Relaxed structures: Fm-3m ErAs(100) on I4/mmm ZrAl3(001)

1 cell of ErAs(100) on 1 of ZrAl3(001), with [01-1] along [010]; the film is strained by −1.6% and −1.6% in the plane and +0.6% along its normal. The learned potential PET-MAD placed the film on the substrate, for up to three pairs of terminations. DFT then relaxed up to 6 Å on each side of the interface, with the rest of the substrate held and the rest of the film rigid, and the same atoms of each slab alone.

The interface (12 Al, 5 As, 5 Er and 4 Zr atoms), relaxed in r2SCAN+rVV10:
26
Lattice="3.994 0 0 0 3.994 0 0 0 43.2" pbc="T T F"
Al 3.988 1.996 6.909
Al 1.994 3.993 6.91
Al 3.989 0 9.014
Zr 1.993 1.996 9.11
Al 1.994 0 11.143
Al 3.991 1.996 11.144
Zr 1.997 1.997 13.162
Al 0 0 13.274
Al 1.997 0 15.416
Al 0 1.997 15.416
Al 1.997 1.997 17.575
Zr 0 0 17.672
Al 1.997 0 19.719
Al 0 1.997 19.719
Al 1.998 1.996 21.636
Zr 0.001 3.994 21.877
Er 1.999 1.996 24.645
As 0.002 3.993 24.591
As 1.999 1.995 27.462
Er 0.002 3.992 27.471
Er 2 1.995 30.335
As 0.003 3.992 30.335
As 1.998 1.997 33.233
Er 0.003 0 33.264
Er 1.998 2 36.078
As 0.002 0.002 36.236

The strained slab of Fm-3m ErAs(100) alone (5 As and 5 Er atoms), relaxed in r2SCAN+rVV10:
10
Lattice="3.994 0 0 0 3.994 0 0 0 25.6" pbc="T T F"
As 0.006 3.989 6.98
Er 2.003 1.992 7.15
As 2.003 1.991 9.943
Er 0.006 3.988 9.909
Er 2.003 1.991 12.801
As 0.006 3.988 12.801
As 2.001 1.993 15.699
Er 0.006 3.99 15.73
Er 2.001 1.996 18.544
As 0.005 3.992 18.702

The interface (12 Al, 5 As, 5 Er and 4 Zr atoms), relaxed in r2SCAN+rVV10:
26
Lattice="3.994 0 0 0 3.994 0 0 0 43.2" pbc="T T F"
Al 1.994 1.998 6.936
Zr 3.993 3.992 7.108
Al 1.998 0.001 9.062
Al 0 1.996 9.062
Zr 0.004 3.992 11.079
Al 2 1.995 11.248
Al 1.997 0 13.338
Al 0 1.997 13.338
Al 0 0 15.479
Zr 1.997 1.997 15.591
Al 1.997 0 17.637
Al 0 1.997 17.637
Zr 1.997 1.997 19.712
Al 0 0 19.784
Al 0.002 1.996 21.903
Al 2 3.993 21.902
As 1.966 2.004 24.522
Er 3.966 0.006 24.602
As 3.958 0.008 27.431
Er 1.96 2.005 27.436
Er 3.956 0.008 30.298
As 1.959 2.005 30.298
As 3.954 0.01 33.196
Er 1.96 2.007 33.227
Er 3.955 0.012 36.042
As 1.959 2.009 36.2
